Relaxed surfaces of Ti3InC2 (P63/mmc)

Miller indices refer to the conventional cell with roughly a = 3.1 Å, c = 19.1 Å. A slab's termination, or an adsorbate's site, needn't be the most stable one. Unless it was free, the lattice is the bulk crystal's, which may come from another functional.

A (1 0 -1 10) slab (28 C, 14 In and 42 Ti atoms), relaxed in r2SCAN with the first 52 atoms held:
84
Lattice="3.1178 0 0 0 33.0617 0 0 0 29.9305" pbc="T T F"
Ti 0 1.095 11.849
Ti 1.559 17.625 11.849
C 0 31.94 11.832
C 0 3.311 11.866
Ti 0 29.872 12.024
C 0 19.106 12.385
Ti 0 12.606 12.544
In 0 8.257 12.628
In 1.559 24.788 12.628
Ti 1.559 20.439 12.712
C 1.559 13.939 12.871
Ti 1.559 3.173 13.231
C 1.559 1.105 13.424
Ti 0 15.42 13.407
C 1.559 29.735 13.39
Ti 1.559 31.951 13.407
Ti 1.559 27.667 13.583
C 1.559 16.901 13.943
Ti 1.559 10.401 14.102
In 1.559 6.052 14.186
In 0 22.583 14.186
Ti 0 18.234 14.27
C 0 11.734 14.429
Ti 0 0.968 14.79
C 0 27.53 14.948
Ti 1.559 13.215 14.965
Ti 0 29.746 14.965
C 0 31.962 14.982
Ti 0 25.462 15.141
C 0 14.696 15.501
In 0 3.847 15.744
Ti 0 8.196 15.66
In 1.559 20.378 15.744
Ti 1.559 16.029 15.828
C 1.559 9.529 15.987
Ti 1.559 31.825 16.348
Ti 0 11.01 16.523
C 1.559 25.325 16.507
Ti 1.559 27.541 16.523
C 1.559 29.757 16.54
Ti 1.559 23.256 16.699
C 1.559 12.491 17.06
Ti 1.559 5.991 17.218
In 1.559 1.642 17.302
In 0 18.173 17.302
Ti 0 13.824 17.387
C 0 7.324 17.545
Ti 0 29.62 17.906
Ti 1.559 8.805 18.082
C 0 23.119 18.065
Ti 0 25.335 18.082
C 0 27.551 18.098
Ti 1.559 3.194 7.572
Ti 1.559 19.283 7.919
C 0 20.558 8.196
C 0 3.352 8.805
Ti 0 1.206 8.898
Ti 1.559 21.966 8.873
C 0 23.501 9.248
Ti 0 17.039 9.435
C 1.559 18.334 9.746
Ti 1.559 24.725 9.698
C 1.559 1.047 10.297
Ti 0 19.826 10.33
Ti 1.559 3.155 10.393
Ti 1.559 32.085 10.481
C 1.559 21.287 10.836
In 0 27.059 10.882
Ti 1.559 14.808 11
Ti 0 22.628 11.212
C 0 16.121 11.277
C 0 10.227 18.668
Ti 1.559 11.563 18.944
In 1.559 15.879 18.905
In 0 32.477 18.88
Ti 1.559 23.257 19.54
Ti 1.559 27.423 19.475
C 1.559 25.357 19.636
In 0 13.661 20.473
In 1.559 30.241 20.452
Ti 0 25.225 21.033
C 0 23.051 21.124
In 0 28.022 22.092
Ti 1.559 23.201 22.362

A (1 0 -1 13) slab (32 C, 16 In and 48 Ti atoms), relaxed in r2SCAN with the first 50 atoms held:
96
Lattice="3.1178 0 0 1.5589 39.9517 0 0 0 28.4631" pbc="T T F"
C 3.118 0.586 11.699
C 1.559 5.774 11.821
Ti 3.118 23.156 11.76
C 3.118 25.355 12.036
Ti 3.118 27.431 12.087
In 1.559 32.551 12.082
Ti 3.118 7.06 12.302
Ti 1.559 1.994 12.405
Ti 1.559 36.88 12.508
In 3.118 11.389 12.727
Ti 1.559 16.508 12.723
C 1.559 18.585 12.774
Ti 1.559 20.784 13.05
C 3.118 38.165 12.988
C 3.118 3.402 13.111
C 1.559 22.982 13.326
Ti 1.559 25.059 13.376
In 3.118 30.178 13.372
Ti 1.559 4.688 13.591
Ti 1.559 39.573 13.694
Ti 3.118 34.507 13.797
In 1.559 9.016 14.017
Ti 3.118 14.136 14.012
C 3.118 16.212 14.063
Ti 3.118 18.411 14.339
C 1.559 35.793 14.278
C 1.559 1.03 14.4
C 3.118 20.61 14.615
Ti 3.118 22.687 14.666
In 1.559 27.806 14.661
Ti 3.118 2.315 14.881
Ti 3.118 37.201 14.984
Ti 1.559 32.135 15.087
In 3.118 6.644 15.306
Ti 1.559 11.764 15.302
C 1.559 13.84 15.352
Ti 1.559 16.039 15.628
C 3.118 33.421 15.567
C 1.559 38.609 15.69
C 1.559 18.238 15.904
Ti 1.559 20.314 15.955
In 3.118 25.434 15.951
Ti 3.118 39.895 16.17
Ti 1.559 34.829 16.273
Ti 3.118 29.763 16.376
In 1.559 4.272 16.596
Ti 3.118 9.391 16.591
C 3.118 11.468 16.642
Ti 3.118 13.667 16.918
C 1.559 31.048 16.857
Ti 3.118 6.471 7.407
C 1.559 7.704 7.829
Ti 1.559 4.07 8.655
Ti 3.118 9.026 8.663
Ti 3.118 23.305 8.902
C 3.118 5.32 9.113
C 1.559 10.506 9.206
Ti 3.118 11.667 9.804
Ti 1.559 6.735 9.864
Ti 3.118 1.677 9.951
Ti 1.559 21.243 10.139
C 1.559 23.331 10.169
C 1.559 2.945 10.376
C 3.118 8.128 10.539
Ti 1.559 25.503 10.593
C 1.559 27.42 10.91
Ti 3.118 4.375 11.126
Ti 1.559 9.42 11.06
Ti 3.118 39.265 11.24
In 1.559 13.845 11.252
Ti 3.118 18.88 11.459
C 3.118 20.909 11.473
C 3.118 36.227 16.975
C 3.118 15.874 17.179
Ti 3.118 17.953 17.239
In 1.559 23.059 17.258
Ti 1.559 37.506 17.442
Ti 3.118 32.542 17.466
In 3.118 1.842 17.916
C 1.559 9.127 17.959
Ti 1.559 6.967 18.056
Ti 1.559 11.332 18.199
C 1.559 33.834 18.276
C 1.559 13.539 18.476
Ti 1.559 15.603 18.52
In 3.118 20.668 18.558
Ti 3.118 35.113 18.742
C 3.118 7.058 19.21
In 3.118 39.348 19.217
Ti 3.118 8.995 19.395
C 3.118 11.159 19.83
Ti 3.118 13.26 19.816
In 1.559 18.275 19.853
In 1.559 36.992 20.518
Ti 1.559 11.166 21.082
In 3.118 15.858 21.213

A (1 0 -1 11) slab (28 C, 14 In and 42 Ti atoms), relaxed in r2SCAN with the first 45 atoms held:
84
Lattice="3.1178 0 0 1.5589 35.3013 0 0 0 28.1044" pbc="T T F"
C 1.559 20.854 11.613
C 1.559 33.7 11.627
Ti 3.118 0.612 11.742
Ti 1.559 31.626 11.728
Ti 3.118 4.9 11.755
C 3.118 2.825 11.856
C 3.118 15.671 11.87
Ti 3.118 22.172 11.999
In 3.118 26.52 12.106
Ti 1.559 17.127 12.471
In 3.118 7.733 12.836
Ti 3.118 12.082 12.944
C 3.118 18.583 13.072
C 3.118 31.428 13.086
Ti 1.559 2.628 13.215
Ti 3.118 29.354 13.187
Ti 3.118 33.641 13.201
C 1.559 0.553 13.316
C 1.559 13.399 13.33
Ti 1.559 19.9 13.458
In 1.559 24.248 13.566
Ti 3.118 14.855 13.931
In 1.559 5.462 14.295
Ti 1.559 9.81 14.403
C 1.559 16.311 14.532
C 1.559 29.157 14.546
Ti 1.559 27.082 14.647
Ti 3.118 0.356 14.674
Ti 1.559 31.37 14.66
C 3.118 11.127 14.789
C 1.559 33.583 14.775
Ti 3.118 17.628 14.917
In 3.118 21.976 15.025
Ti 1.559 12.583 15.39
In 3.118 3.19 15.755
Ti 3.118 7.538 15.863
C 3.118 14.039 15.991
C 3.118 26.885 16.005
Ti 3.118 24.81 16.106
Ti 3.118 29.098 16.12
Ti 3.118 33.386 16.133
C 1.559 8.855 16.248
C 3.118 31.311 16.234
Ti 1.559 15.356 16.376
In 1.559 19.705 16.484
Ti 1.559 2.811 7.407
In 1.559 33.411 7.625
C 3.118 2.913 8.658
Ti 3.118 0.818 8.817
Ti 3.118 5.099 8.934
C 3.118 7.045 8.972
In 3.118 31.102 9.156
In 3.118 12.545 9.762
Ti 1.559 7.229 10.115
Ti 3.118 16.662 10.073
C 1.559 0.631 10.175
Ti 1.559 2.851 10.294
Ti 3.118 33.872 10.276
C 1.559 5.073 10.373
C 1.559 17.941 10.388
In 1.559 28.805 10.621
Ti 3.118 19.335 11.124
In 1.559 10.119 11.279
Ti 1.559 14.356 11.503
Ti 3.118 10.302 16.84
Ti 1.559 5.283 17.274
C 1.559 24.891 17.272
In 1.559 0.901 17.371
C 1.559 11.788 17.487
Ti 1.559 26.828 17.474
Ti 1.559 31.121 17.576
C 3.118 6.604 17.703
C 1.559 29.037 17.738
Ti 3.118 13.086 17.815
Ti 1.559 8.045 18.27
Ti 3.118 3.133 18.71
In 1.559 33.782 18.788
C 3.118 9.509 18.914
Ti 3.118 29.035 18.985
C 1.559 4.334 19.205
Ti 1.559 10.786 19.28
Ti 3.118 5.854 19.64
C 1.559 7.228 20.373
Ti 3.118 8.491 20.703

A (10-18) slab (24 C, 12 In and 36 Ti atoms), relaxed in r2SCAN with the first 45 atoms held:
72
Lattice="3.1178 0 0 0 28.8203 0 0 0 30.1495" pbc="T T F"
C 1.559 15.147 11.702
C 0 4.472 11.852
Ti 0 2.267 12.075
Ti 0 16.678 12.075
In 0 23.883 12.075
C 0 0.063 12.298
C 1.559 18.208 12.448
Ti 0 19.568 12.628
Ti 0 26.848 12.712
Ti 1.559 4.484 13.224
Ti 1.559 11.763 13.308
C 0 13.124 13.489
C 1.559 2.449 13.639
Ti 1.559 0.244 13.862
In 1.559 7.449 13.862
Ti 1.559 14.654 13.862
In 1.559 21.859 13.862
C 1.559 26.859 14.085
C 0 16.184 14.235
Ti 1.559 17.545 14.416
Ti 1.559 24.824 14.5
Ti 0 2.46 15.012
Ti 0 9.739 15.096
C 1.559 11.1 15.277
C 0 0.425 15.427
In 0 5.425 15.65
Ti 0 12.63 15.65
In 0 19.835 15.65
Ti 0 27.04 15.65
C 0 24.835 15.872
C 1.559 14.16 16.023
Ti 0 15.521 16.203
Ti 0 22.8 16.287
Ti 1.559 0.436 16.799
Ti 1.559 7.715 16.883
C 0 9.076 17.064
C 1.559 27.221 17.214
In 1.559 3.401 17.437
Ti 1.559 10.606 17.437
In 1.559 17.811 17.437
Ti 1.559 25.016 17.437
C 1.559 22.812 17.66
C 0 12.137 17.81
Ti 1.559 13.497 17.991
Ti 0 27.233 18.587
Ti 1.559 3.895 7.588
Ti 0 17.894 7.991
C 1.559 19.191 8.126
Ti 0 20.666 8.646
C 0 4.176 8.801
C 1.559 22.231 8.848
Ti 0 2.06 9.128
Ti 0 23.495 9.169
Ti 1.559 15.825 9.75
C 0 17.151 9.909
In 1.559 25.941 10.094
Ti 1.559 18.699 10.326
Ti 1.559 4.155 10.404
C 1.559 2.048 10.525
C 0 20.207 10.672
Ti 1.559 0.029 10.948
Ti 1.559 21.582 10.898
Ti 0 13.804 11.541
C 0 25.2 18.961
Ti 0 23.12 19.119
In 0 1.348 19.264
In 0 15.778 19.26
Ti 1.559 25.235 20.366
C 1.559 23.083 20.737
In 1.559 28.095 21.074
Ti 0 23.333 21.946
In 0 26.03 22.958

A (10-17) slab (24 C, 12 In and 36 Ti atoms), relaxed in r2SCAN with the first 44 atoms held:
72
Lattice="3.1178 0 0 1.5589 26.8561 0 0 0 30.8854" pbc="T T F"
Ti 3.118 9.753 11.547
C 1.559 11.305 11.817
Ti 3.118 12.674 11.907
C 1.559 24.416 12.137
Ti 1.559 22.231 12.506
C 1.559 20.046 12.875
In 1.559 15.042 12.985
Ti 1.559 4.932 13.105
C 3.118 6.301 13.195
Ti 1.559 18.043 13.424
Ti 1.559 7.853 13.465
Ti 3.118 24.519 13.505
C 3.118 9.405 13.735
Ti 1.559 10.774 13.825
In 1.559 0.664 13.944
C 3.118 22.516 14.055
Ti 3.118 20.331 14.424
C 3.118 18.146 14.793
In 3.118 13.142 14.903
Ti 3.118 3.031 15.023
C 1.559 4.401 15.113
Ti 3.118 16.142 15.343
Ti 3.118 5.953 15.383
Ti 1.559 22.619 15.424
C 1.559 7.504 15.653
Ti 3.118 8.874 15.743
In 1.559 25.619 15.863
C 1.559 20.615 15.973
Ti 1.559 18.43 16.342
C 1.559 16.245 16.711
In 1.559 11.241 16.822
Ti 1.559 1.131 16.941
C 3.118 2.501 17.031
Ti 1.559 4.052 17.301
Ti 1.559 14.242 17.261
Ti 3.118 20.718 17.342
C 3.118 5.604 17.572
Ti 1.559 6.974 17.661
In 3.118 23.719 17.781
C 3.118 18.715 17.891
Ti 3.118 16.53 18.26
C 3.118 14.345 18.629
In 3.118 9.341 18.74
Ti 1.559 18.818 19.26
Ti 3.118 10.698 7.39
C 1.559 12.003 7.437
Ti 3.118 13.508 7.855
C 1.559 15.078 7.942
Ti 3.118 23.557 7.915
Ti 3.118 16.365 8.179
In 1.559 18.853 8.941
C 1.559 23.928 9.102
Ti 1.559 8.759 9.271
C 3.118 10.089 9.355
Ti 1.559 21.815 9.594
Ti 1.559 11.663 9.666
C 3.118 13.195 9.912
Ti 1.559 14.588 10.036
Ti 3.118 24.019 10.707
In 3.118 16.996 11.039
C 3.118 21.943 10.982
Ti 3.118 6.834 11.202
C 1.559 8.174 11.246
Ti 3.118 19.937 11.485
In 1.559 21.793 19.74
C 1.559 16.815 19.769
Ti 1.559 14.75 20.064
Ti 3.118 16.943 21.169
C 3.118 14.82 21.682
In 3.118 19.844 21.683
Ti 1.559 15.154 22.87
In 1.559 17.913 23.703

A (10-18) slab (24 C, 12 In and 36 Ti atoms), relaxed in r2SCAN with the first 29 atoms held:
72
Lattice="3.1178 0 0 0 28.8203 0 0 0 27.7662" pbc="T T F"
C 0 20.788 11.702
C 1.559 10.113 11.852
Ti 0 11.473 12.033
Ti 0 18.753 12.117
Ti 1.559 25.209 12.628
Ti 1.559 3.668 12.712
C 0 5.028 12.893
C 1.559 23.174 13.043
Ti 1.559 6.559 13.266
In 1.559 13.764 13.266
Ti 1.559 20.969 13.266
In 1.559 28.174 13.266
C 1.559 18.764 13.489
C 0 8.089 13.639
Ti 1.559 9.45 13.82
Ti 1.559 16.729 13.904
Ti 0 23.185 14.416
Ti 0 1.644 14.5
C 1.559 3.005 14.681
C 0 21.15 14.831
Ti 0 4.535 15.054
In 0 11.74 15.054
Ti 0 18.945 15.054
In 0 26.15 15.054
C 0 16.74 15.277
C 1.559 6.065 15.427
Ti 0 7.426 15.608
Ti 0 14.705 15.692
Ti 1.559 21.161 16.203
Ti 0 9.798 7.394
C 1.559 11.095 7.529
In 0 20.03 7.797
Ti 0 12.565 8.048
C 1.559 14.133 8.246
Ti 0 15.396 8.552
Ti 0 22.756 8.577
Ti 1.559 7.736 9.146
C 0 9.057 9.314
In 1.559 17.821 9.499
C 1.559 26.965 9.584
Ti 1.559 10.606 9.731
Ti 1.559 25.015 9.791
C 1.559 22.781 9.863
C 0 12.118 10.075
Ti 1.559 13.491 10.298
Ti 1.559 20.734 10.336
Ti 0 27.298 10.673
Ti 0 5.677 10.947
C 1.559 7.017 11.073
C 0 25.187 11.246
In 0 1.511 11.382
Ti 0 8.588 11.483
In 0 15.823 11.467
Ti 0 22.979 11.478
Ti 1.559 28.574 16.218
C 0 1.01 16.554
C 1.559 19.138 16.601
Ti 1.559 2.589 16.728
Ti 1.559 16.941 16.838
In 1.559 24.083 16.883
In 1.559 9.577 16.966
C 1.559 14.735 17.079
C 0 4.079 17.239
Ti 1.559 5.388 17.357
Ti 1.559 12.63 17.664
Ti 0 19.179 17.972
Ti 0 14.925 18.53
C 0 17.146 18.457
In 0 22.057 18.687
C 0 12.977 18.752
Ti 1.559 17.23 19.741
In 1.559 19.986 20.528
